Relaxed structures from a DFT study of interstitial H in amorphous InGaZnO4

They can include metastable forms and reference structures, such as a clean host or a free molecule. Learned potentials proposed many of the starting structures, and made any amorphous part.

A periodic cell (Ga24HIn24O96Zn24, charge -1), relaxed in r2SCAN:
169
Lattice="12.9229 0 0 0 12.9229 0 0 0 12.9229" pbc="T T T"
O 9.756 3.094 0.035
O 12.181 4.931 0.035
O 5.785 0.715 0.117
H 0.935 0.843 0.087
O 8.507 8.36 0.07
Ga 7.008 5.007 0.193
Ga 12.735 10.935 0.281
O 10.888 0.267 0.745
In 3.781 0.46 0.714
O 1.581 4.021 0.66
O 8.803 5.549 0.662
O 11.252 9.977 0.679
Ga 9.684 7.14 0.954
O 6.466 10.439 0.97
Ga 3.364 4.129 1.191
In 6.791 8.383 1.245
O 4.713 8.12 1.319
O 3.436 11.052 1.314
O 8.123 12.888 1.334
O 12.223 2.32 1.573
Ga 0.346 0.738 1.742
O 6.934 3.797 1.669
Zn 6.634 1.076 1.84
Ga 1.79 6.949 1.846
O 0.362 11.774 1.768
In 9.193 3.909 1.933
In 12.868 4.369 1.977
Ga 5.175 11.029 2.076
O 2.216 0.807 2.194
O 3.22 5.831 2.178
Ga 9.719 12.917 2.179
O 10.427 7.682 2.52
O 5.05 12.798 2.502
Zn 10.953 9.589 2.561
Zn 2.178 11.716 2.608
O 2.254 8.533 2.696
O 3.678 3.295 2.823
O 7.253 7.225 2.836
O 10.98 4.455 2.946
O 0.389 6.3 2.857
Ga 4.073 8.394 2.986
O 10.327 11.487 3.184
O 9.61 1.52 3.288
O 4.951 9.937 3.514
O 12.736 0.758 3.61
Ga 6.743 3.675 3.565
O 6.564 1.812 3.668
In 11.466 2.416 3.827
Zn 3.862 5.042 3.824
Zn 11.133 6.341 3.757
In 2.191 2.206 3.888
O 0.526 3.447 3.881
O 8.475 4.271 3.883
O 12.292 9.744 4.048
Zn 1.328 9.335 4.211
Zn 5.118 0.58 4.342
O 5.713 4.935 4.339
Ga 6.361 6.673 4.288
O 1.689 11.237 4.339
O 4.611 7.404 4.422
In 12.455 11.872 4.502
Zn 8.216 1.316 4.731
O 8.029 9.81 4.691
Zn 1.001 6.294 4.772
Zn 9.252 11.279 4.796
O 3.367 1.006 4.977
Zn 6.08 10.185 5.055
O 2.757 5.499 5.384
O 10.309 7.589 5.373
O 12.22 5.695 5.458
Zn 9.256 3.995 5.621
O 1.567 7.995 5.602
Ga 8.613 8.336 5.613
Zn 11.594 8.984 5.639
O 5.143 11.982 5.592
O 11.054 2.955 5.83
O 7.2 7.163 5.845
O 8.177 12.597 5.833
Zn 12.884 3.902 5.923
Zn 3.431 7.364 5.933
O 7.821 2.736 5.973
O 10.882 11.713 5.989
In 2.804 12.193 5.982
O 1.778 3.004 6.301
O 0.679 12.777 6.358
Ga 2.906 4.373 6.834
Zn 10.964 6.253 6.827
O 2.561 10.373 6.92
Zn 6.502 12.017 6.938
O 5.952 9.799 6.966
O 4.58 3.789 7.335
Zn 1.272 9.024 7.292
O 12.322 9.585 7.284
O 9.694 4.843 7.387
O 8.718 8.775 7.424
In 9.423 12.449 7.577
In 1.047 1.57 7.706
Ga 7.643 2.22 7.677
O 4.13 7.715 7.712
Zn 4.182 9.848 7.691
In 12.385 11.692 7.694
O 2.975 0.578 7.831
In 6.667 8.04 7.83
O 6.261 1.003 7.907
O 12.808 3.545 8.044
In 10.849 2.854 8.094
O 9.266 1.497 8.176
In 4.441 1.972 8.345
O 2.276 5.359 8.277
O 12.014 0.923 8.378
O 11.338 7.2 8.422
In 10.423 9.115 8.583
O 7.606 11.805 8.637
Zn 5.8 4.667 8.673
O 6.988 6.201 8.795
O 10.569 11.239 8.794
O 7.472 3.595 8.88
Ga 8.649 5.074 8.948
Ga 2.959 6.968 8.93
O 1.434 8.034 9.021
Zn 0.776 4.595 9.322
O 4.108 10.855 9.351
O 0.822 11.753 9.391
Ga 12.678 7.497 9.635
Ga 6.455 12.897 9.731
In 2.866 12.53 9.816
O 10.131 3.798 9.942
O 6.32 8.751 9.911
O 1.591 1.414 10.014
O 4.717 3.536 10.013
O 4.741 0.76 10.076
Zn 8.089 10.605 10.125
O 9.057 8.942 10.229
In 12.483 0.622 10.387
O 11.909 9.032 10.354
O 12.783 5.902 10.545
O 9.005 6 10.509
O 3.801 6.473 10.487
Ga 5.182 10.046 10.579
Zn 0.336 10.359 10.553
O 7.341 1.184 10.764
In 8.782 2.591 11.033
O 1.878 4.308 10.981
Ga 3.698 4.681 10.976
In 7.635 7.459 10.964
O 6.405 11.399 11.002
O 10.344 1.03 11.148
In 10.73 5.324 11.505
In 5.595 2.217 11.588
O 12.494 2.388 11.576
O 12.061 11.819 11.646
O 7.074 3.734 11.801
O 4.035 9.259 11.798
In 10.288 9.196 11.925
O 9.045 11.129 11.87
O 3.011 12.244 11.919
In 1.616 2.381 11.985
Ga 10.285 12.387 12.075
Ga 0.866 5.445 12.21
O 1.153 10.014 12.317
O 10.837 7.228 12.429
O 6.363 6.702 12.512
In 4.102 7.167 12.518
Ga 2.9 10.509 12.542
O 3.606 2.394 12.724
O 4.301 4.972 12.712
Zn 7.238 11.898 12.796
Ga 11.242 2.043 12.885
O 1.855 6.876 12.902

A periodic cell (Ga24HIn24O96Zn24, charge -1), relaxed in HSE06:
169
Lattice="12.9229 0 0 0 12.9229 0 0 0 12.9229" pbc="T T T"
O 12.161 4.934 0.017
H 0.948 0.839 0.072
O 5.761 0.756 0.118
O 9.724 3.029 0.093
O 8.508 8.358 0.069
Ga 7.028 5.015 0.19
Ga 12.753 10.928 0.261
In 3.775 0.474 0.7
O 1.564 4.036 0.661
O 8.822 5.551 0.653
O 11.278 9.964 0.656
O 10.899 0.252 0.757
Ga 9.697 7.143 0.939
O 6.466 10.418 0.989
Ga 3.345 4.144 1.188
In 6.793 8.368 1.247
O 4.722 8.096 1.313
O 3.435 11.043 1.312
O 8.127 12.883 1.323
O 12.229 2.31 1.571
Ga 0.334 0.725 1.742
O 6.948 3.833 1.672
O 0.384 11.772 1.734
Zn 6.631 1.055 1.834
Ga 1.786 6.939 1.847
In 9.196 3.93 1.933
In 12.854 4.354 1.968
Ga 5.164 11.017 2.075
O 2.208 0.813 2.18
O 3.215 5.832 2.183
Ga 9.717 12.903 2.179
O 10.446 7.68 2.5
Zn 10.953 9.602 2.549
O 5.042 12.787 2.487
Zn 2.178 11.728 2.602
O 2.259 8.517 2.695
O 3.659 3.305 2.816
O 7.251 7.238 2.844
O 10.984 4.44 2.94
O 0.391 6.276 2.853
Ga 4.077 8.379 2.975
O 10.277 11.45 3.159
O 9.623 1.477 3.312
O 4.951 9.92 3.508
O 12.696 0.723 3.594
Ga 6.754 3.672 3.556
O 6.557 1.812 3.657
Zn 11.154 6.34 3.741
In 11.461 2.396 3.824
Zn 3.871 5.045 3.826
In 2.195 2.204 3.859
O 0.519 3.408 3.869
O 8.491 4.233 3.88
O 12.296 9.771 4.052
Zn 1.329 9.343 4.195
Zn 5.099 0.574 4.328
O 5.729 4.934 4.324
Ga 6.362 6.674 4.291
O 1.697 11.248 4.34
O 4.608 7.39 4.413
In 12.483 11.876 4.548
Zn 8.209 1.319 4.73
O 8.027 9.812 4.721
Zn 1.002 6.293 4.779
Zn 9.249 11.285 4.793
O 3.342 0.998 4.961
Zn 6.07 10.181 5.063
O 2.755 5.485 5.39
O 10.315 7.604 5.374
O 12.222 5.688 5.46
Zn 9.264 3.964 5.632
O 1.566 8.002 5.591
Ga 8.616 8.336 5.619
Zn 11.598 9.002 5.639
O 5.143 11.987 5.593
O 11.056 2.938 5.825
O 7.2 7.172 5.841
O 8.184 12.599 5.842
Zn 12.866 3.884 5.922
Zn 3.427 7.356 5.927
O 7.816 2.728 5.98
O 10.889 11.725 5.99
In 2.8 12.201 5.989
O 1.752 3.003 6.33
O 0.676 12.771 6.377
Ga 2.886 4.365 6.843
Zn 10.956 6.257 6.823
O 2.581 10.386 6.912
Zn 6.506 12.04 6.937
O 5.951 9.79 6.978
Zn 1.281 9.043 7.28
O 12.33 9.607 7.283
O 4.55 3.773 7.351
O 9.701 4.835 7.403
O 8.727 8.757 7.432
In 9.423 12.46 7.57
In 1.041 1.565 7.721
Ga 7.646 2.22 7.685
O 4.103 7.718 7.712
Zn 4.183 9.844 7.713
In 12.378 11.699 7.712
O 2.97 0.592 7.843
In 6.688 8.05 7.834
O 6.26 1.013 7.915
In 10.842 2.862 8.122
O 12.787 3.534 8.067
O 9.278 1.504 8.155
O 2.268 5.362 8.28
O 12.023 0.919 8.402
In 4.445 1.966 8.355
O 11.348 7.225 8.406
In 10.423 9.119 8.584
O 7.612 11.829 8.645
Zn 5.788 4.663 8.662
O 6.975 6.202 8.761
O 10.553 11.235 8.771
O 7.463 3.607 8.861
Ga 8.62 5.086 8.934
Ga 2.947 6.97 8.93
O 1.43 8.041 9.012
Zn 0.77 4.599 9.322
O 4.108 10.855 9.374
O 0.832 11.755 9.385
Ga 12.68 7.513 9.622
Ga 6.464 12.908 9.747
In 2.87 12.536 9.824
O 6.336 8.747 9.92
O 1.588 1.407 10.03
O 4.707 3.542 10.027
O 10.119 3.794 9.978
O 4.746 0.762 10.075
Zn 8.111 10.627 10.122
O 9.069 8.956 10.234
O 11.91 9.041 10.345
In 12.494 0.628 10.401
O 12.778 5.921 10.535
O 9.004 6.022 10.48
O 3.776 6.474 10.492
Zn 0.351 10.357 10.542
Ga 5.2 10.047 10.583
O 7.336 1.221 10.75
O 1.861 4.311 10.988
Ga 3.68 4.683 10.982
In 7.654 7.478 10.981
O 6.423 11.4 11.008
In 8.787 2.594 11.085
O 10.341 1.031 11.168
In 10.747 5.36 11.453
In 5.594 2.232 11.584
O 12.489 2.374 11.592
O 12.073 11.828 11.639
O 7.075 3.737 11.809
O 4.057 9.263 11.806
In 10.299 9.2 11.918
O 9.071 11.129 11.874
O 3.03 12.245 11.92
In 1.606 2.387 11.992
Ga 10.305 12.387 12.084
Ga 0.854 5.448 12.213
O 1.174 10.021 12.297
O 10.827 7.236 12.404
O 6.375 6.699 12.505
In 4.101 7.168 12.512
Ga 2.917 10.512 12.537
O 3.585 2.407 12.722
O 4.276 4.988 12.711
Zn 7.274 11.843 12.813
Ga 11.238 2.032 12.896
O 1.845 6.872 12.908

A periodic cell (Ga24HIn24O96Zn24, charge +1), relaxed in r2SCAN:
169
Lattice="12.9229 0 0 0 12.9229 0 0 0 12.9229" pbc="T T T"
Ga 11.169 1.95 0.121
O 8.543 8.343 0.073
O 5.822 0.774 0.154
O 9.573 2.838 0.274
Ga 12.735 10.773 0.263
O 8.953 5.517 0.455
In 3.803 0.462 0.685
O 1.56 4.021 0.66
O 11.249 9.864 0.731
O 10.871 0.157 0.899
Ga 9.758 7.14 0.903
O 6.454 10.401 0.994
Ga 3.359 4.187 1.185
In 6.801 8.347 1.234
O 4.711 8.123 1.279
O 3.41 11.078 1.295
O 8.07 12.793 1.467
O 0.374 11.755 1.639
Ga 0.144 0.678 1.651
O 12.083 2.334 1.717
O 6.836 4.416 1.693
Ga 1.767 6.923 1.843
O 2.049 0.875 1.915
Zn 6.597 0.986 1.937
In 9.096 4.012 1.976
In 12.791 4.355 1.952
Ga 5.132 10.989 2.07
H 6.819 5.258 2.224
O 3.226 5.842 2.205
Ga 9.667 12.823 2.293
O 10.358 7.641 2.536
O 4.991 12.774 2.502
Zn 10.917 9.537 2.616
Zn 2.118 11.786 2.562
O 7.093 6.945 2.721
O 2.244 8.508 2.677
O 3.624 3.269 2.78
O 0.348 6.27 2.82
O 10.908 4.491 2.945
Ga 4.062 8.331 2.955
O 10.312 11.394 3.262
O 9.601 1.394 3.437
O 4.921 9.892 3.502
O 12.734 0.692 3.58
In 2.08 2.154 3.715
O 6.535 1.765 3.752
Zn 3.86 4.953 3.83
Zn 11.093 6.327 3.78
In 11.449 2.359 3.852
O 0.47 3.442 3.874
O 8.449 4.243 3.963
O 12.29 9.714 4.073
Zn 1.335 9.35 4.176
Ga 6.32 6.622 4.326
O 1.653 11.263 4.297
Zn 5.025 0.547 4.351
Ga 6.815 3.49 4.397
O 4.6 7.369 4.412
O 5.679 4.871 4.519
In 12.407 11.846 4.545
Zn 0.973 6.278 4.742
O 7.984 9.746 4.666
Zn 8.216 1.143 4.777
O 3.231 0.972 4.851
Zn 9.227 11.188 4.866
Zn 6.034 10.188 5.032
O 2.725 5.485 5.353
O 10.293 7.56 5.389
O 12.201 5.672 5.459
Zn 9.393 3.936 5.635
O 1.535 7.995 5.576
Ga 8.605 8.315 5.634
O 5.048 11.993 5.615
Zn 11.618 8.918 5.651
O 7.187 7.147 5.84
O 7.728 2.75 5.941
O 11.067 2.904 5.862
Zn 12.876 3.884 5.922
Zn 3.392 7.346 5.903
O 8.099 12.505 5.882
O 10.829 11.734 6.033
In 2.72 12.219 5.97
O 1.727 3.003 6.348
O 0.606 12.79 6.395
Ga 2.87 4.369 6.809
Zn 10.966 6.221 6.838
O 5.913 9.854 6.944
O 2.491 10.418 6.94
Zn 6.417 11.978 6.973
O 4.551 3.776 7.294
Zn 1.235 9.032 7.253
O 12.283 9.595 7.297
O 9.685 4.804 7.419
O 8.681 8.773 7.436
In 9.375 12.437 7.601
In 0.977 1.593 7.746
Ga 7.586 2.233 7.704
O 4.11 7.761 7.672
Zn 4.13 9.893 7.661
In 12.338 11.703 7.739
In 6.593 8.088 7.791
O 2.914 0.617 7.862
O 6.217 1.019 7.901
O 9.233 1.526 8.079
O 12.762 3.557 8.077
In 10.84 2.834 8.224
O 2.281 5.394 8.253
In 4.404 1.99 8.356
O 11.304 7.192 8.414
O 12.005 0.91 8.546
Zn 5.715 4.694 8.627
In 10.405 9.123 8.568
O 6.889 6.239 8.728
O 7.568 11.827 8.665
O 7.421 3.652 8.827
Ga 8.506 5.176 8.827
O 10.526 11.247 8.829
Ga 2.943 7.017 8.895
O 1.416 8.079 9.009
Zn 0.779 4.649 9.273
O 4.14 10.917 9.32
O 0.833 11.731 9.444
Ga 12.665 7.498 9.597
In 2.868 12.545 9.81
Ga 6.438 12.914 9.76
O 6.323 8.814 9.856
O 4.691 3.567 10.002
O 4.73 0.79 10.102
O 1.51 1.474 10.081
O 10.236 3.702 10.121
O 9.072 9.002 10.246
Zn 8.103 10.669 10.154
O 11.899 9.019 10.322
O 8.963 6.017 10.397
In 12.594 0.424 10.524
O 12.78 5.919 10.522
O 3.761 6.514 10.458
Zn 0.43 10.227 10.507
Ga 5.188 10.085 10.558
O 7.367 1.234 10.726
Ga 3.667 4.726 10.945
In 7.649 7.545 10.887
O 1.842 4.304 10.958
O 6.392 11.434 11.044
In 8.807 2.596 11.163
O 10.553 1.11 11.333
In 10.705 5.397 11.416
In 5.595 2.24 11.579
O 11.97 11.614 11.653
O 7.086 3.726 11.816
O 4.025 9.304 11.762
In 10.323 9.221 11.913
O 9.021 11.193 11.907
O 2.915 12.291 11.918
In 1.708 2.43 11.991
Ga 0.815 5.427 12.19
Ga 10.325 12.369 12.168
O 1.181 9.921 12.287
O 6.365 6.794 12.39
O 10.935 7.235 12.402
O 0.06 1.297 12.525
In 4.054 7.216 12.476
Ga 2.886 10.534 12.528
O 3.649 2.415 12.708
O 4.249 5.031 12.676
O 12.14 4.636 12.78
Ga 7.087 5.159 12.908
O 1.791 6.846 12.902
Zn 7.253 11.86 12.851

A periodic cell (Ga24HIn24O96Zn24, charge +1), relaxed in HSE06:
169
Lattice="12.9229 0 0 0 12.9229 0 0 0 12.9229" pbc="T T T"
Ga 11.163 1.937 0.13
O 8.537 8.343 0.073
O 5.789 0.823 0.158
Ga 12.755 10.762 0.236
O 9.575 2.832 0.298
O 8.966 5.521 0.448
In 3.796 0.474 0.674
O 1.544 4.03 0.661
O 11.277 9.848 0.704
O 10.877 0.147 0.904
Ga 9.765 7.147 0.888
O 6.457 10.376 1.02
Ga 3.338 4.204 1.185
In 6.799 8.328 1.235
O 4.717 8.094 1.276
O 3.412 11.072 1.292
O 8.076 12.799 1.441
Ga 0.135 0.666 1.65
O 0.396 11.756 1.595
O 12.086 2.325 1.714
O 6.864 4.448 1.696
Ga 1.76 6.918 1.847
O 2.045 0.874 1.912
Zn 6.593 0.978 1.923
In 9.109 4.034 1.972
In 12.789 4.343 1.953
Ga 5.124 10.98 2.073
H 6.847 5.291 2.218
O 3.216 5.844 2.212
Ga 9.663 12.811 2.288
O 10.377 7.638 2.514
O 4.988 12.764 2.488
Zn 10.921 9.546 2.599
Zn 2.113 11.789 2.554
O 7.092 6.953 2.729
O 2.247 8.498 2.679
O 3.615 3.282 2.772
O 0.353 6.25 2.824
O 10.916 4.484 2.936
Ga 4.063 8.318 2.948
O 10.265 11.363 3.238
O 9.611 1.358 3.447
O 4.922 9.875 3.496
O 12.691 0.654 3.559
O 6.532 1.761 3.748
In 2.096 2.153 3.687
In 11.447 2.336 3.842
Zn 3.866 4.959 3.835
Zn 11.115 6.326 3.764
O 0.471 3.4 3.863
O 8.466 4.207 3.952
O 12.289 9.739 4.075
Zn 1.334 9.357 4.168
Zn 5.011 0.539 4.338
Ga 6.318 6.622 4.33
O 1.653 11.274 4.297
Ga 6.826 3.485 4.382
O 4.594 7.353 4.403
O 5.695 4.866 4.508
In 12.425 11.848 4.579
O 7.981 9.749 4.693
O 3.213 0.971 4.845
Zn 8.21 1.147 4.775
Zn 0.974 6.278 4.757
Zn 9.223 11.196 4.861
Zn 6.024 10.186 5.04
O 2.724 5.473 5.365
O 10.298 7.574 5.387
O 12.203 5.664 5.463
Zn 9.399 3.907 5.644
O 1.532 8.002 5.573
Ga 8.608 8.314 5.636
O 5.049 11.995 5.615
Zn 11.622 8.935 5.651
O 11.071 2.885 5.841
O 7.184 7.159 5.836
O 7.722 2.749 5.938
Zn 12.856 3.861 5.917
Zn 3.388 7.34 5.902
O 8.108 12.51 5.889
O 10.835 11.743 6.031
In 2.713 12.227 5.974
O 1.701 3.006 6.386
O 0.604 12.788 6.414
Ga 2.848 4.365 6.825
Zn 10.958 6.224 6.833
O 2.506 10.431 6.931
O 5.911 9.851 6.958
Zn 6.42 11.997 6.973
Zn 1.242 9.05 7.249
O 4.519 3.764 7.316
O 12.289 9.619 7.296
O 9.687 4.8 7.429
O 8.691 8.757 7.441
In 9.375 12.45 7.592
Ga 7.587 2.238 7.702
O 4.077 7.768 7.678
Zn 4.128 9.892 7.683
In 0.97 1.587 7.765
In 6.616 8.104 7.796
In 12.331 11.711 7.753
O 2.91 0.628 7.877
O 6.219 1.032 7.902
O 9.241 1.535 8.056
O 12.738 3.539 8.105
In 10.831 2.833 8.267
O 2.264 5.402 8.26
In 4.409 1.982 8.362
O 11.315 7.217 8.394
O 12.009 0.903 8.57
Zn 5.704 4.689 8.623
In 10.408 9.128 8.566
O 6.876 6.243 8.691
O 7.575 11.852 8.674
O 7.413 3.665 8.804
Ga 8.48 5.193 8.806
O 10.509 11.245 8.804
Ga 2.925 7.022 8.901
O 1.405 8.09 9.015
Zn 0.765 4.653 9.274
O 4.136 10.911 9.348
O 0.841 11.736 9.442
Ga 12.655 7.505 9.595
In 2.876 12.549 9.816
Ga 6.45 12.921 9.78
O 6.343 8.81 9.866
O 4.681 3.572 10.017
O 4.74 0.79 10.097
O 1.511 1.469 10.094
Zn 8.124 10.68 10.145
O 10.231 3.685 10.162
O 9.083 9.006 10.246
O 11.9 9.03 10.315
O 8.956 6.02 10.378
In 12.609 0.422 10.533
O 12.767 5.929 10.518
O 3.736 6.514 10.466
Zn 0.458 10.211 10.485
Ga 5.207 10.083 10.564
O 7.361 1.264 10.719
In 7.671 7.555 10.903
O 1.825 4.311 10.966
Ga 3.649 4.727 10.953
O 6.414 11.43 11.052
In 8.804 2.593 11.206
O 10.547 1.105 11.351
In 10.698 5.398 11.407
In 5.585 2.252 11.576
O 11.986 11.624 11.646
O 7.086 3.721 11.83
O 4.052 9.305 11.775
In 10.335 9.219 11.901
O 9.054 11.181 11.906
O 2.939 12.288 11.916
In 1.693 2.444 11.99
Ga 0.801 5.44 12.192
Ga 10.347 12.364 12.172
O 1.206 9.926 12.263
O 6.379 6.788 12.38
O 10.913 7.237 12.371
O 0.054 1.313 12.517
In 4.051 7.216 12.472
Ga 2.906 10.536 12.523
O 3.62 2.42 12.695
O 4.227 5.043 12.678
O 12.13 4.67 12.789
Ga 7.102 5.161 12.905
O 1.785 6.846 12.91
Zn 7.3 11.788 12.868

A periodic cell (Ga24HIn24O96Zn24, charge +1), relaxed in r2SCAN:
169
Lattice="12.9229 0 0 0 12.9229 0 0 0 12.9229" pbc="T T T"
O 9.726 2.943 0.027
O 5.799 0.693 0.099
O 8.528 8.299 0.118
Ga 7.04 4.995 0.225
Ga 12.725 10.796 0.274
In 3.792 0.445 0.679
O 1.572 3.981 0.66
O 8.814 5.463 0.747
O 11.257 9.858 0.745
O 10.832 0.186 0.821
Ga 9.704 7.059 0.975
O 6.473 10.388 1.025
Ga 3.347 4.165 1.204
In 6.821 8.328 1.335
O 3.424 11.087 1.309
O 4.738 8.067 1.38
O 8.04 12.849 1.446
O 0.357 11.793 1.646
Ga 0.149 0.716 1.664
O 12.063 2.336 1.667
O 6.964 3.738 1.714
Zn 6.582 1.098 1.848
Ga 1.732 6.95 1.837
O 2.047 0.901 1.937
In 9.2 3.712 1.902
In 12.793 4.349 1.928
Ga 5.167 11.041 2.083
Ga 9.646 0 2.236
O 3.15 5.828 2.201
O 4.999 12.823 2.491
O 10.375 7.65 2.556
Zn 10.9 9.568 2.619
Zn 2.115 11.8 2.557
O 2.195 8.545 2.663
O 3.702 3.29 2.808
O 0.316 6.278 2.817
O 10.892 4.45 2.945
O 7.249 7.069 2.908
Ga 4.006 8.442 2.988
O 9.514 1.659 3.239
O 10.293 11.524 3.25
O 4.9 9.97 3.531
O 12.681 0.727 3.583
Ga 6.584 3.681 3.557
H 8.281 5.441 3.645
O 6.51 1.839 3.7
In 2.121 2.189 3.733
Zn 3.771 5.038 3.846
Zn 11.149 6.342 3.758
In 11.456 2.411 3.854
O 0.497 3.463 3.853
O 8.377 4.506 3.936
O 12.24 9.756 4.08
Zn 1.281 9.367 4.182
Zn 5.05 0.588 4.34
O 1.638 11.271 4.285
O 5.632 4.957 4.371
Ga 6.234 6.726 4.363
O 4.525 7.46 4.443
In 12.402 11.879 4.547
Zn 8.151 1.303 4.743
Zn 0.963 6.306 4.749
O 7.974 9.803 4.717
O 3.242 0.963 4.841
Zn 9.2 11.267 4.836
Zn 6.024 10.221 5.074
O 2.706 5.523 5.401
O 12.186 5.691 5.441
O 10.263 7.604 5.407
O 1.505 8.018 5.574
O 5.085 12.033 5.614
Zn 9.306 4.005 5.697
Ga 8.568 8.348 5.667
Zn 11.552 8.997 5.677
O 11.042 2.967 5.846
O 8.136 12.616 5.846
O 7.842 2.792 5.937
Zn 12.889 3.911 5.924
O 7.131 7.192 5.887
Zn 3.355 7.394 5.961
O 10.833 11.714 6.038
In 2.743 12.204 5.952
O 1.758 3.013 6.315
O 0.627 12.776 6.376
Ga 2.893 4.374 6.832
Zn 10.963 6.279 6.826
O 2.526 10.395 6.907
O 5.925 9.873 6.993
Zn 6.463 12.034 6.959
O 4.566 3.773 7.318
Zn 1.24 9.046 7.271
O 12.29 9.594 7.323
O 9.694 4.877 7.428
O 8.673 8.774 7.48
In 9.391 12.445 7.599
In 1.023 1.585 7.714
Ga 7.657 2.253 7.653
O 4.123 7.763 7.714
Zn 4.143 9.894 7.697
In 12.349 11.699 7.735
O 2.949 0.592 7.845
O 6.283 1.036 7.903
In 6.595 8.093 7.86
O 12.803 3.563 8.043
O 9.269 1.512 8.169
In 10.879 2.823 8.174
In 4.448 1.965 8.34
O 2.311 5.396 8.279
O 11.311 7.195 8.436
O 12.054 0.908 8.494
In 10.398 9.118 8.619
Zn 5.761 4.65 8.654
O 6.9 6.212 8.749
O 7.596 11.804 8.659
Ga 8.526 5.197 8.844
O 10.537 11.245 8.84
O 7.499 3.617 8.88
Ga 2.97 7.013 8.944
O 1.437 8.075 9.017
Zn 0.805 4.639 9.27
O 4.084 10.831 9.392
O 0.846 11.71 9.437
Ga 12.685 7.503 9.599
In 2.888 12.527 9.809
Ga 6.485 12.902 9.759
O 4.719 3.54 10.019
O 6.319 8.736 9.954
O 4.762 0.757 10.078
O 1.541 1.466 10.051
O 10.319 3.705 10.057
Zn 8.099 10.614 10.164
O 9.059 8.938 10.293
O 11.899 8.99 10.372
In 12.617 0.41 10.483
O 12.814 5.917 10.517
O 8.962 5.957 10.465
O 3.793 6.506 10.508
Zn 0.407 10.235 10.538
Ga 5.191 10.044 10.608
O 7.405 1.191 10.769
In 8.798 2.643 11.008
O 1.884 4.303 10.959
Ga 3.718 4.713 10.97
In 7.643 7.463 11.022
O 6.404 11.403 11.029
O 10.602 1.066 11.22
In 10.77 5.357 11.376
In 5.628 2.216 11.586
O 11.989 11.604 11.644
O 7.082 3.733 11.83
O 4.052 9.278 11.849
O 9.021 11.161 11.912
O 2.901 12.277 11.92
In 1.744 2.417 11.96
In 10.308 9.159 11.965
Ga 10.319 12.359 12.088
Ga 0.863 5.423 12.184
O 1.176 9.922 12.319
O 0.1 1.285 12.489
O 10.864 7.148 12.456
In 4.105 7.187 12.546
Ga 2.885 10.522 12.547
O 6.38 6.682 12.563
O 3.668 2.395 12.713
O 4.273 4.996 12.721
O 12.192 4.647 12.769
Zn 7.247 11.858 12.848
Ga 11.234 1.927 12.92
O 1.812 6.85 12.9
